Relaxed surfaces of SrFe2O4 (I422)

Miller indices refer to the conventional cell with roughly a = 6.1 Å, c = 5.3 Å. A slab's termination, or an adsorbate's site, needn't be the most stable one. Unless it was free, the lattice is the bulk crystal's, which may come from another functional.

A (112) slab (10 Fe, 20 O and 5 Sr atoms), relaxed in r2SCAN+U:
35
Lattice="5.1322 0 0 0 8.884 0 0 0 26.5245" pbc="T T F"
O 0.389 6.346 8.481
Sr 1.633 4.274 8.777
O 4.02 3.813 8.865
O 3.976 0.678 8.974
Fe 4.771 7.905 9.206
Fe 4.298 5.491 9.655
O 3.158 6.9 9.724
Fe 4.473 2.236 9.803
O 1.225 2.318 10.192
O 0.349 8.131 10.984
O 0.166 5.09 11.16
Sr 2.792 8.849 11.339
O 4.012 2.277 11.659
Fe 0.744 2.329 12.035
Fe 0.741 6.617 12.047
O 2.536 6.655 12.679
O 1.307 0.971 13.257
O 1.307 3.65 13.258
Sr 3.873 4.451 13.257
O 0.078 6.655 13.836
Fe 1.87 2.328 14.48
Fe 1.873 6.618 14.467
O 3.734 2.277 14.856
Sr 4.953 8.85 15.173
O 2.446 5.091 15.356
O 2.265 8.132 15.531
O 1.388 2.317 16.323
Fe 3.272 2.237 16.712
O 4.588 6.9 16.79
Fe 3.447 5.492 16.859
Fe 2.976 7.906 17.308
O 3.77 0.679 17.541
O 3.726 3.814 17.65
Sr 0.98 4.276 17.733
O 2.225 6.348 18.034
